Relaxed surfaces of AuNi26Pt5BGe30Sn (Pm)

Miller indices refer to the conventional cell with roughly a = 10.8 Å, b = 7.0 Å, c = 11.8 Å, beta = 89.7°. A slab's termination, or an adsorbate's site, needn't be the most stable one. Unless it was free, the lattice is the bulk crystal's, which may come from another functional.

A (011) slab (2 Au, 2 B, 60 Ge, 52 Ni, 10 Pt and 2 Sn atoms), relaxed in r2SCAN with the first 49 atoms held:
128
Lattice="10.8121 0 0 0.0441 13.7327 0 0 0 25.4361" pbc="T T F"
Ge 9.025 12.246 10.382
Ni 2.622 3.26 11.021
Ni 7.932 3.291 11.039
Ni 5.281 6.763 11.093
Ni 2.653 10.259 11.099
Ni 7.92 10.256 11.097
Ni 5.352 13.636 11.07
Ni 10.759 13.667 11.115
Pt 10.61 6.785 11.284
Ni 2.71 7.463 11.263
Ni 8.006 0.488 11.42
Ni 5.24 3.84 11.363
Ni 10.618 3.835 11.36
Pt 7.928 7.34 11.41
Ni 5.261 10.835 11.439
Ni 10.747 10.838 11.44
Ni 2.631 0.501 11.474
Ge 0.927 1.903 12.246
Ge 6.307 1.862 12.22
Ge 6.87 5.22 12.176
Sn 1.757 5.302 12.224
Ge 1.068 8.836 12.181
Ge 6.219 8.843 12.29
Ge 1.601 12.247 12.27
Ge 6.956 12.233 12.262
B 9.399 6.867 13.146
Ge 4.267 0.134 13.225
Ge 9.664 0.163 13.242
Ge 3.69 3.501 13.234
Ge 9.011 3.451 13.161
Ge 4.209 7.029 13.241
Ge 9.025 10.594 13.185
Ge 3.641 10.5 13.27
Ni 7.941 1.525 14.044
Ni 5.281 5.021 14.05
Pt 10.61 5.198 13.977
Pt 8.143 8.374 14.034
Ni 2.574 1.545 14.056
Ni 2.634 8.493 14.104
Ni 5.352 11.87 14.067
Ni 10.759 11.925 14.073
Ni 5.263 2.07 14.365
Ni 10.672 2.126 14.398
Pt 7.928 5.577 14.402
Ni 5.271 9.075 14.447
Ni 2.675 12.513 14.394
Ni 8.05 12.459 14.409
Au 10.814 9.096 14.46
Ni 2.71 5.509 14.58
Ge 8.844 0.297 7.147
Ge 8.929 6.838 7.169
Ge 4.302 3.509 7.35
Ge 3.532 0.113 7.404
Ge 9.727 3.521 7.357
Ge 3.568 6.96 7.419
Ge 4.292 10.382 7.371
B 9.576 10.326 7.776
Au 10.804 12.438 8.025
Pt 10.619 8.519 8.11
Pt 8.126 11.786 8.13
Ni 5.235 1.493 8.243
Ni 10.646 1.519 8.227
Ni 8.018 4.891 8.192
Ni 5.247 8.366 8.225
Pt 7.96 9.014 8.239
Ni 2.632 4.902 8.252
Ni 2.685 11.821 8.273
Ni 5.209 5.544 8.395
Ni 10.602 5.56 8.433
Ni 2.677 2.179 8.46
Ni 8.071 2.18 8.462
Ni 5.228 12.503 8.474
Ni 2.7 8.988 8.565
Ge 6.313 3.536 9.117
Ge 6.934 6.903 9.077
Ge 1.526 6.952 9.114
Ge 1.56 0.232 9.225
Ge 6.956 0.182 9.155
Ge 0.923 3.552 9.161
Ge 1.033 10.453 9.245
Ge 6.234 10.481 9.18
Ge 9.039 5.216 10.207
Ge 3.734 5.303 10.227
Ge 4.244 1.858 10.28
Ge 9.621 1.868 10.269
Ge 4.316 8.834 10.294
Ge 3.675 12.257 10.31
Ge 9.655 8.897 10.379
Ge 6.336 0.114 15.164
Ge 0.945 0.164 15.169
Ge 1.523 3.537 15.162
Ge 6.857 3.483 15.161
Ge 6.244 7.083 15.246
Ge 6.954 10.483 15.205
Ge 1.098 6.983 15.27
Ge 1.673 10.649 15.309
Ge 9.005 1.843 16.294
Ge 3.594 1.948 16.292
Ge 4.306 12.235 16.299
Ge 9.708 12.239 16.33
Ge 4.337 5.401 16.366
Ge 9.714 5.542 16.421
Ge 3.657 8.855 16.353
Ge 9.033 8.843 16.536
Ni 2.585 13.628 16.933
Ni 5.323 3.325 17.012
Ni 5.4 10.242 17.017
Ni 7.927 13.612 16.98
Pt 10.768 3.359 17.136
Ni 2.614 4.07 17.127
Ni 2.594 6.825 17.064
Ni 7.869 6.846 17.069
Ni 0.033 10.256 17.087
Ni 10.752 0.541 17.203
Ni 5.298 0.567 17.165
Ni 7.972 10.908 17.22
Pt 7.923 4.028 17.303
Ni 5.328 7.48 17.292
Ni 10.83 7.506 17.268
Ni 2.636 10.898 17.341
Ge 6.959 1.882 18.14
Ge 1.691 8.875 18.149
Ge 0.942 12.333 18.095
Ge 6.278 12.283 18.103
Ge 0.994 5.46 18.18
Ge 6.982 8.897 18.19
Ge 6.207 5.492 18.266
Sn 1.777 1.916 18.533

A (011) slab (2 Au, 2 B, 60 Ge, 52 Ni, 10 Pt and 2 Sn atoms), relaxed in r2SCAN with the first 64 atoms held:
128
Lattice="10.8121 0 0 0.0441 13.7327 0 0 0 25.4361" pbc="T T F"
Ge 8.844 0.297 5.897
Ge 8.929 6.838 5.919
Ge 4.302 3.509 6.1
Ge 9.727 3.521 6.107
Ge 4.292 10.382 6.121
Ge 3.532 0.113 6.154
Ge 3.568 6.96 6.169
B 9.576 10.326 6.526
Au 10.804 12.438 6.775
Ni 8.018 4.891 6.942
Pt 10.619 8.519 6.86
Pt 8.126 11.786 6.88
Ni 5.235 1.493 6.993
Ni 10.646 1.519 6.977
Ni 2.632 4.902 7.002
Ni 5.247 8.366 6.975
Pt 7.96 9.014 6.989
Ni 2.685 11.821 7.023
Ni 5.209 5.544 7.145
Ni 2.677 2.179 7.21
Ni 8.071 2.18 7.212
Ni 10.602 5.56 7.183
Ni 5.228 12.503 7.224
Ni 2.7 8.988 7.315
Ge 6.934 6.903 7.827
Ge 6.956 0.182 7.905
Ge 6.313 3.536 7.867
Ge 0.923 3.552 7.911
Ge 1.526 6.952 7.864
Ge 6.234 10.481 7.93
Ge 1.56 0.232 7.975
Ge 1.033 10.453 7.995
Ge 4.244 1.858 9.03
Ge 9.621 1.868 9.019
Ge 9.039 5.216 8.957
Ge 3.734 5.303 8.977
Ge 4.316 8.834 9.044
Ge 9.655 8.897 9.129
Ge 9.025 12.246 9.132
Ge 3.675 12.257 9.06
Ni 2.622 3.26 9.771
Ni 7.932 3.291 9.789
Ni 5.281 6.763 9.843
Ni 2.653 10.259 9.849
Ni 7.92 10.256 9.847
Ni 5.352 13.636 9.82
Ni 10.759 13.667 9.865
Pt 10.61 6.785 10.034
Ni 2.71 7.463 10.013
Ni 5.24 3.84 10.113
Ni 10.618 3.835 10.11
Ni 2.631 0.501 10.224
Ni 8.006 0.488 10.17
Pt 7.928 7.34 10.16
Ni 5.261 10.835 10.189
Ni 10.747 10.838 10.19
Ge 6.87 5.22 10.926
Ge 1.068 8.836 10.931
Ge 0.927 1.903 10.996
Ge 6.307 1.862 10.97
Sn 1.757 5.302 10.974
Ge 6.219 8.843 11.04
Ge 1.601 12.247 11.02
Ge 6.956 12.233 11.012
Ge 9.002 3.519 11.916
B 9.414 6.923 11.911
Ge 9.049 10.632 11.942
Ge 4.272 0.213 11.975
Ge 9.651 0.232 12.002
Ge 3.725 3.574 12.003
Ge 4.204 7.084 11.99
Ge 3.644 10.557 12.014
Ni 2.596 1.638 12.825
Pt 10.613 5.246 12.767
Pt 8.144 8.445 12.817
Ni 5.335 11.947 12.827
Ni 10.745 12.006 12.848
Ni 7.965 1.61 12.856
Ni 5.3 5.096 12.857
Ni 2.646 8.572 12.886
Ni 5.254 2.126 13.135
Ni 10.639 2.201 13.107
Pt 7.951 5.644 13.11
Ni 8.082 12.507 13.132
Ni 2.695 12.591 13.087
Ni 5.238 9.122 13.158
Au 10.793 9.116 13.22
Ni 2.784 5.569 13.301
Ge 0.957 0.243 13.904
Ge 6.354 0.163 13.905
Ge 1.522 3.603 13.907
Ge 6.866 3.553 13.924
Ge 6.939 10.539 13.94
Ge 1.138 7.021 14.017
Ge 6.253 7.144 13.997
Ge 1.667 10.714 14.027
Ge 4.304 12.309 15.04
Ge 9.022 1.921 15.066
Ge 3.597 2.025 15.053
Ge 3.67 8.926 15.109
Ge 9.712 12.312 15.084
Ge 4.349 5.473 15.15
Ge 9.718 5.612 15.186
Ge 9.038 8.919 15.313
Ni 2.589 13.703 15.67
Ni 7.933 13.687 15.722
Ni 5.332 3.395 15.77
Ni 2.607 6.898 15.825
Ni 7.876 6.919 15.807
Ni 0.045 10.331 15.822
Ni 5.403 10.318 15.76
Ni 5.305 0.639 15.899
Ni 10.768 0.61 15.948
Pt 10.78 3.433 15.894
Ni 2.617 4.141 15.877
Ni 0.035 7.58 16
Ni 5.34 7.555 16.048
Ni 7.967 10.985 15.954
Pt 7.93 4.102 16.07
Ni 2.636 10.972 16.065
Ge 0.953 12.403 16.837
Ge 6.279 12.359 16.847
Ge 6.959 1.95 16.887
Ge 1.002 5.539 16.939
Ge 1.698 8.952 16.892
Ge 6.983 8.979 16.947
Ge 6.226 5.574 17.036
Sn 1.783 1.987 17.289

A (011) slab (2 Au, 2 B, 60 Ge, 52 Ni, 10 Pt and 2 Sn atoms), relaxed in r2SCAN with the first 64 atoms held:
128
Lattice="10.8121 0 0 0.0441 13.7327 0 0 0 25.4361" pbc="T T F"
Sn 1.777 1.916 5.653
Ge 6.207 5.492 5.92
Ge 6.959 1.882 6.046
Ge 0.994 5.46 6.006
Ge 1.691 8.875 6.037
Ge 6.982 8.897 5.996
Ge 0.942 12.333 6.091
Ge 6.278 12.283 6.083
Ni 2.636 10.898 6.845
Pt 7.923 4.028 6.883
Ni 5.328 7.48 6.894
Ni 10.83 7.506 6.918
Ni 10.752 0.541 6.983
Ni 5.298 0.567 7.021
Pt 10.768 3.359 7.05
Ni 7.972 10.908 6.966
Ni 2.614 4.07 7.059
Ni 2.594 6.825 7.122
Ni 7.869 6.846 7.117
Ni 0.033 10.256 7.099
Ni 5.323 3.325 7.174
Ni 5.4 10.242 7.169
Ni 7.927 13.612 7.206
Ni 2.585 13.628 7.253
Ge 9.033 8.843 7.65
Ge 4.337 5.401 7.82
Ge 9.714 5.542 7.765
Ge 3.657 8.855 7.833
Ge 9.005 1.843 7.892
Ge 3.594 1.948 7.894
Ge 4.306 12.235 7.887
Ge 9.708 12.239 7.856
Ge 1.098 6.983 8.916
Ge 6.244 7.083 8.94
Ge 1.673 10.649 8.877
Ge 6.336 0.114 9.022
Ge 0.945 0.164 9.017
Ge 1.523 3.537 9.024
Ge 6.857 3.483 9.025
Ge 6.954 10.483 8.981
Ni 2.71 5.509 9.606
Ni 5.271 9.075 9.739
Au 10.814 9.096 9.726
Ni 5.263 2.07 9.821
Ni 10.672 2.126 9.788
Pt 7.928 5.577 9.784
Ni 2.675 12.513 9.792
Ni 8.05 12.459 9.777
Ni 2.574 1.545 10.13
Ni 7.941 1.525 10.142
Ni 5.281 5.021 10.136
Ni 2.634 8.493 10.082
Ni 5.352 11.87 10.119
Ni 10.759 11.925 10.113
Pt 10.61 5.198 10.209
Pt 8.143 8.374 10.152
Ge 9.664 0.163 10.944
Ge 4.209 7.029 10.945
Ge 3.641 10.5 10.916
Ge 4.267 0.134 10.961
Ge 3.69 3.501 10.952
Ge 9.011 3.451 11.025
B 9.399 6.867 11.04
Ge 9.025 10.594 11.002
Ge 0.935 1.839 11.942
Ge 6.231 8.792 11.908
Ge 1.58 12.166 11.935
Ge 6.956 12.182 11.936
Ge 6.316 1.806 11.962
Sn 1.755 5.25 11.964
Ge 6.858 5.164 12.007
Ge 1.081 8.777 12.013
Ni 2.591 0.408 12.758
Ni 7.989 0.423 12.796
Ni 10.647 3.745 12.841
Ni 5.264 3.757 12.843
Pt 10.613 6.747 12.834
Pt 7.91 7.259 12.801
Ni 5.294 10.768 12.785
Ni 10.744 10.756 12.862
Ni 2.68 7.376 13.001
Ni 10.789 13.6 13.041
Ni 2.597 3.2 13.13
Ni 7.923 3.233 13.117
Ni 5.299 6.749 13.077
Ni 2.619 10.215 13.077
Ni 7.92 10.212 13.072
Ni 5.376 13.583 13.096
Ge 9.637 8.819 13.824
Ge 9.065 12.196 13.767
Ge 4.226 1.793 13.893
Ge 9.621 1.801 13.914
Ge 3.755 5.247 13.948
Ge 4.3 8.792 13.889
Ge 3.69 12.196 13.878
Ge 9.065 5.152 13.966
Ge 6.96 0.109 15.034
Ge 1.552 0.156 14.983
Ge 0.928 3.483 15.031
Ge 1.038 10.377 14.993
Ge 6.243 10.409 15.02
Ge 6.319 3.464 15.066
Ge 6.936 6.832 15.123
Ge 1.519 6.873 15.101
Ni 2.709 8.911 15.634
Ni 2.679 2.107 15.721
Ni 8.074 2.107 15.717
Ni 5.234 12.433 15.709
Ni 5.215 5.468 15.795
Ni 10.597 5.484 15.765
Ni 5.235 1.421 15.926
Ni 2.646 4.824 15.927
Ni 2.699 11.753 15.922
Ni 10.642 1.447 15.961
Ni 8.025 4.815 15.979
Ni 5.25 8.296 15.953
Pt 7.968 8.943 15.956
Pt 8.141 11.717 16.025
Pt 10.62 8.431 16.091
Au 10.811 12.365 16.202
B 9.592 10.26 16.402
Ge 3.542 0.046 16.785
Ge 4.309 3.43 16.835
Ge 9.723 3.444 16.83
Ge 3.579 6.884 16.765
Ge 4.3 10.31 16.825
Ge 8.844 0.225 17.039
Ge 8.923 6.759 17.027

A (011) slab with H2O added as an adsorbate (2 Au, 2 B, 60 Ge, 2 H, 52 Ni, 1 O, 10 Pt and 2 Sn atoms), relaxed in r2SCAN with the first 64 atoms held:
131
Lattice="10.8121 0 0 0.0441 13.7327 0 0 0 25.4361" pbc="T T F"
Sn 1.777 1.916 5.653
Ge 6.207 5.492 5.92
Ge 6.959 1.882 6.046
Ge 0.994 5.46 6.006
Ge 1.691 8.875 6.037
Ge 6.982 8.897 5.996
Ge 0.942 12.333 6.091
Ge 6.278 12.283 6.083
Ni 2.636 10.898 6.845
Pt 7.923 4.028 6.883
Ni 5.328 7.48 6.894
Ni 10.83 7.506 6.918
Ni 10.752 0.541 6.983
Ni 5.298 0.567 7.021
Pt 10.768 3.359 7.05
Ni 7.972 10.908 6.966
Ni 2.614 4.07 7.059
Ni 2.594 6.825 7.122
Ni 7.869 6.846 7.117
Ni 0.033 10.256 7.099
Ni 5.323 3.325 7.174
Ni 5.4 10.242 7.169
Ni 7.927 13.612 7.206
Ni 2.585 13.628 7.253
Ge 9.033 8.843 7.65
Ge 4.337 5.401 7.82
Ge 9.714 5.542 7.765
Ge 3.657 8.855 7.833
Ge 9.005 1.843 7.892
Ge 3.594 1.948 7.894
Ge 4.306 12.235 7.887
Ge 9.708 12.239 7.856
Ge 1.098 6.983 8.916
Ge 6.244 7.083 8.94
Ge 1.673 10.649 8.877
Ge 6.336 0.114 9.022
Ge 0.945 0.164 9.017
Ge 1.523 3.537 9.024
Ge 6.857 3.483 9.025
Ge 6.954 10.483 8.981
Ni 2.71 5.509 9.606
Ni 5.271 9.075 9.739
Au 10.814 9.096 9.726
Ni 5.263 2.07 9.821
Ni 10.672 2.126 9.788
Pt 7.928 5.577 9.784
Ni 2.675 12.513 9.792
Ni 8.05 12.459 9.777
Ni 2.574 1.545 10.13
Ni 7.941 1.525 10.142
Ni 5.281 5.021 10.136
Ni 2.634 8.493 10.082
Ni 5.352 11.87 10.119
Ni 10.759 11.925 10.113
Pt 10.61 5.198 10.209
Pt 8.143 8.374 10.152
Ge 9.664 0.163 10.944
Ge 4.209 7.029 10.945
Ge 3.641 10.5 10.916
Ge 4.267 0.134 10.961
Ge 3.69 3.501 10.952
Ge 9.011 3.451 11.025
B 9.399 6.867 11.04
Ge 9.025 10.594 11.002
Ge 0.93 1.839 11.939
Ge 6.228 8.791 11.906
Ge 1.579 12.166 11.934
Ge 6.957 12.182 11.93
Ge 6.322 1.799 11.96
Ge 6.858 5.167 12.005
Sn 1.747 5.252 11.967
Ge 1.081 8.785 12.017
Ni 2.599 0.417 12.73
Ni 7.992 0.418 12.801
Ni 10.645 3.75 12.844
Ni 5.269 3.753 12.84
Pt 10.61 6.763 12.842
Pt 7.906 7.263 12.806
Ni 5.29 10.77 12.779
Ni 10.746 10.761 12.859
Ni 2.684 7.377 12.986
Ni 10.787 13.597 13.043
Ni 2.602 3.198 13.123
Ni 7.92 3.233 13.118
Ni 5.298 6.746 13.077
Ni 2.615 10.217 13.092
Ni 7.903 10.217 13.066
Ni 5.386 13.58 13.092
Ge 9.617 8.843 13.835
Ge 9.066 12.187 13.783
Ge 4.229 1.787 13.895
Ge 9.618 1.802 13.906
Ge 4.294 8.791 13.894
Ge 3.693 12.202 13.869
Ge 3.761 5.24 13.95
Ge 9.062 5.155 13.965
Ge 1.604 0.2 14.938
Ge 6.966 0.09 15.042
Ge 0.937 3.486 15.034
Ge 1.004 10.356 15.019
Ge 6.263 10.396 15.011
Ge 6.319 3.448 15.066
Ge 1.551 6.849 15.095
Ge 6.936 6.816 15.126
Ni 2.703 8.906 15.647
Ni 2.695 2.12 15.737
Ni 8.076 2.089 15.721
Ni 5.239 12.413 15.701
Ni 5.22 5.454 15.796
Ni 10.599 5.482 15.754
Ni 5.238 1.408 15.926
Ni 10.656 1.459 15.942
Ni 2.664 4.815 15.934
Ni 5.252 8.293 15.949
Ni 2.703 11.744 15.904
Ni 8.022 4.802 15.976
Pt 7.967 8.912 15.969
Pt 8.151 11.687 16.043
Pt 10.629 8.365 16.05
Au 10.825 12.437 16.053
B 9.538 10.184 16.707
Ge 3.544 0.033 16.795
Ge 9.729 3.441 16.823
Ge 3.59 6.874 16.784
Ge 4.305 10.309 16.819
Ge 4.331 3.424 16.859
Ge 8.863 0.199 17.024
Ge 8.924 6.741 17.037
O 9.908 10.312 18.261
H 10.727 9.815 18.437
H 10.04 11.251 18.489

A (011) slab with H2O added as an adsorbate (2 Au, 2 B, 60 Ge, 2 H, 52 Ni, 1 O, 10 Pt and 2 Sn atoms), relaxed in r2SCAN with the first 64 atoms held:
131
Lattice="10.8121 0 0 0.0441 13.7327 0 0 0 25.4361" pbc="T T F"
Ge 8.844 0.297 5.897
Ge 8.929 6.838 5.919
Ge 4.302 3.509 6.1
Ge 9.727 3.521 6.107
Ge 4.292 10.382 6.121
Ge 3.532 0.113 6.154
Ge 3.568 6.96 6.169
B 9.576 10.326 6.526
Au 10.804 12.438 6.775
Ni 8.018 4.891 6.942
Pt 10.619 8.519 6.86
Pt 8.126 11.786 6.88
Ni 5.235 1.493 6.993
Ni 10.646 1.519 6.977
Ni 2.632 4.902 7.002
Ni 5.247 8.366 6.975
Pt 7.96 9.014 6.989
Ni 2.685 11.821 7.023
Ni 5.209 5.544 7.145
Ni 2.677 2.179 7.21
Ni 8.071 2.18 7.212
Ni 10.602 5.56 7.183
Ni 5.228 12.503 7.224
Ni 2.7 8.988 7.315
Ge 6.934 6.903 7.827
Ge 6.956 0.182 7.905
Ge 6.313 3.536 7.867
Ge 0.923 3.552 7.911
Ge 1.526 6.952 7.864
Ge 6.234 10.481 7.93
Ge 1.56 0.232 7.975
Ge 1.033 10.453 7.995
Ge 4.244 1.858 9.03
Ge 9.621 1.868 9.019
Ge 9.039 5.216 8.957
Ge 3.734 5.303 8.977
Ge 4.316 8.834 9.044
Ge 9.655 8.897 9.129
Ge 9.025 12.246 9.132
Ge 3.675 12.257 9.06
Ni 2.622 3.26 9.771
Ni 7.932 3.291 9.789
Ni 5.281 6.763 9.843
Ni 2.653 10.259 9.849
Ni 7.92 10.256 9.847
Ni 5.352 13.636 9.82
Ni 10.759 13.667 9.865
Pt 10.61 6.785 10.034
Ni 2.71 7.463 10.013
Ni 5.24 3.84 10.113
Ni 10.618 3.835 10.11
Ni 2.631 0.501 10.224
Ni 8.006 0.488 10.17
Pt 7.928 7.34 10.16
Ni 5.261 10.835 10.189
Ni 10.747 10.838 10.19
Ge 6.87 5.22 10.926
Ge 1.068 8.836 10.931
Ge 0.927 1.903 10.996
Ge 6.307 1.862 10.97
Sn 1.757 5.302 10.974
Ge 6.219 8.843 11.04
Ge 1.601 12.247 11.02
Ge 6.956 12.233 11.012
Ge 8.997 3.511 11.914
B 9.407 6.914 11.902
Ge 9.063 10.634 11.94
Ge 4.273 0.21 11.97
Ge 9.656 0.228 12
Ge 3.723 3.576 12.004
Ge 4.199 7.092 11.997
Ge 3.632 10.561 12.021
Ni 2.598 1.633 12.821
Pt 10.604 5.236 12.755
Pt 8.166 8.444 12.81
Ni 5.329 11.941 12.824
Ni 7.958 1.602 12.851
Ni 5.297 5.096 12.858
Ni 2.654 8.58 12.922
Ni 10.763 12 12.857
Ni 5.249 2.127 13.13
Ni 10.635 2.203 13.105
Pt 7.945 5.644 13.109
Ni 8.086 12.512 13.12
Ni 2.698 12.595 13.081
Ni 5.236 9.126 13.154
Au 10.829 9.16 13.241
Ni 2.785 5.575 13.301
Ge 0.953 0.244 13.889
Ge 6.347 0.157 13.907
Ge 6.861 3.549 13.924
Ge 1.521 3.603 13.903
Ge 6.949 10.544 13.926
Ge 1.114 7.02 13.995
Ge 6.257 7.152 14
Ge 1.703 10.751 14.131
Ge 3.595 2.02 15.048
Ge 4.289 12.29 15.037
Ge 8.997 1.922 15.057
Ge 3.667 8.927 15.135
Ge 9.695 12.316 15.061
Ge 4.345 5.476 15.154
Ge 9.7 5.581 15.171
Ge 9.016 8.92 15.287
Ni 5.431 10.3 15.721
Ni 2.572 13.7 15.653
Ni 7.924 13.685 15.722
Ni 5.322 3.393 15.769
Ni 2.582 6.886 15.801
Ni 7.88 6.912 15.812
Ni 5.292 0.626 15.898
Ni 10.748 0.625 15.921
Pt 10.772 3.418 15.879
Ni 2.61 4.14 15.875
Ni 10.83 10.334 15.856
Ni 10.786 7.547 15.964
Ni 7.976 10.977 15.952
Pt 7.914 4.088 16.077
Ni 5.348 7.558 16.055
Ni 2.629 10.965 16.224
Ge 0.874 12.427 16.835
Ge 6.941 1.934 16.892
Ge 0.978 5.518 16.945
Ge 1.619 8.869 16.87
Ge 6.291 12.35 16.853
Ge 6.224 5.578 17.04
Ge 6.992 8.981 16.964
Sn 1.775 1.976 17.278
O 3.413 11.143 18.245
H 4.123 11.807 18.188
H 3.876 10.318 18.443

A (011) slab with NH3 added as an adsorbate (2 Au, 2 B, 60 Ge, 3 H, 1 N, 52 Ni, 10 Pt and 2 Sn atoms), relaxed in r2SCAN with the first 64 atoms held:
132
Lattice="10.8121 0 0 0.0441 13.7327 0 0 0 25.4361" pbc="T T F"
Sn 1.777 1.916 5.653
Ge 6.207 5.492 5.92
Ge 6.959 1.882 6.046
Ge 0.994 5.46 6.006
Ge 1.691 8.875 6.037
Ge 6.982 8.897 5.996
Ge 0.942 12.333 6.091
Ge 6.278 12.283 6.083
Ni 2.636 10.898 6.845
Pt 7.923 4.028 6.883
Ni 5.328 7.48 6.894
Ni 10.83 7.506 6.918
Ni 10.752 0.541 6.983
Ni 5.298 0.567 7.021
Pt 10.768 3.359 7.05
Ni 7.972 10.908 6.966
Ni 2.614 4.07 7.059
Ni 2.594 6.825 7.122
Ni 7.869 6.846 7.117
Ni 0.033 10.256 7.099
Ni 5.323 3.325 7.174
Ni 5.4 10.242 7.169
Ni 7.927 13.612 7.206
Ni 2.585 13.628 7.253
Ge 9.033 8.843 7.65
Ge 4.337 5.401 7.82
Ge 9.714 5.542 7.765
Ge 3.657 8.855 7.833
Ge 9.005 1.843 7.892
Ge 3.594 1.948 7.894
Ge 4.306 12.235 7.887
Ge 9.708 12.239 7.856
Ge 1.098 6.983 8.916
Ge 6.244 7.083 8.94
Ge 1.673 10.649 8.877
Ge 6.336 0.114 9.022
Ge 0.945 0.164 9.017
Ge 1.523 3.537 9.024
Ge 6.857 3.483 9.025
Ge 6.954 10.483 8.981
Ni 2.71 5.509 9.606
Ni 5.271 9.075 9.739
Au 10.814 9.096 9.726
Ni 5.263 2.07 9.821
Ni 10.672 2.126 9.788
Pt 7.928 5.577 9.784
Ni 2.675 12.513 9.792
Ni 8.05 12.459 9.777
Ni 2.574 1.545 10.13
Ni 7.941 1.525 10.142
Ni 5.281 5.021 10.136
Ni 2.634 8.493 10.082
Ni 5.352 11.87 10.119
Ni 10.759 11.925 10.113
Pt 10.61 5.198 10.209
Pt 8.143 8.374 10.152
Ge 9.664 0.163 10.944
Ge 4.209 7.029 10.945
Ge 3.641 10.5 10.916
Ge 4.267 0.134 10.961
Ge 3.69 3.501 10.952
Ge 9.011 3.451 11.025
B 9.399 6.867 11.04
Ge 9.025 10.594 11.002
Ge 0.931 1.839 11.939
Ge 6.23 8.792 11.905
Ge 1.58 12.167 11.935
Ge 6.958 12.182 11.929
Ge 6.321 1.799 11.959
Ge 6.858 5.169 12.005
Sn 1.748 5.251 11.967
Ge 1.08 8.785 12.017
Ni 2.597 0.417 12.737
Ni 7.992 0.419 12.799
Ni 10.645 3.749 12.843
Ni 5.27 3.753 12.839
Pt 10.611 6.761 12.838
Pt 7.907 7.264 12.812
Ni 5.29 10.771 12.776
Ni 10.748 10.761 12.859
Ni 2.685 7.377 12.981
Ni 10.788 13.598 13.044
Ni 2.601 3.199 13.125
Ni 7.919 3.233 13.116
Ni 5.3 6.747 13.076
Ni 2.615 10.217 13.093
Ni 7.904 10.217 13.066
Ni 5.385 13.579 13.092
Ge 9.621 8.842 13.836
Ge 9.069 12.186 13.778
Ge 4.228 1.787 13.895
Ge 9.617 1.802 13.906
Ge 3.764 5.241 13.949
Ge 4.295 8.791 13.888
Ge 3.691 12.201 13.869
Ge 9.062 5.154 13.963
Ge 6.963 0.096 15.037
Ge 1.59 0.185 14.95
Ge 0.935 3.481 15.034
Ge 0.996 10.349 15.026
Ge 6.262 10.394 15.006
Ge 6.318 3.452 15.065
Ge 1.556 6.841 15.087
Ge 6.945 6.826 15.136
Ni 2.706 8.904 15.637
Ni 2.692 2.113 15.734
Ni 8.074 2.092 15.72
Ni 5.24 12.412 15.699
Ni 5.224 5.459 15.795
Ni 10.597 5.478 15.753
Ni 5.236 1.409 15.926
Ni 10.649 1.452 15.944
Ni 2.664 4.812 15.931
Ni 5.255 8.294 15.944
Ni 2.698 11.739 15.903
Ni 8.023 4.806 15.978
Pt 10.638 8.35 16.035
Pt 7.984 8.93 15.966
Pt 8.134 11.7 16.028
Au 10.809 12.413 16.076
B 9.565 10.209 16.727
Ge 3.543 0.029 16.79
Ge 9.729 3.439 16.824
Ge 3.591 6.875 16.783
Ge 4.303 10.306 16.817
Ge 4.329 3.423 16.856
Ge 8.853 0.202 17.027
Ge 8.931 6.748 17.038
N 9.884 10.278 18.303
H 0.077 10.329 18.466
H 9.448 11.098 18.725
H 9.528 9.436 18.756
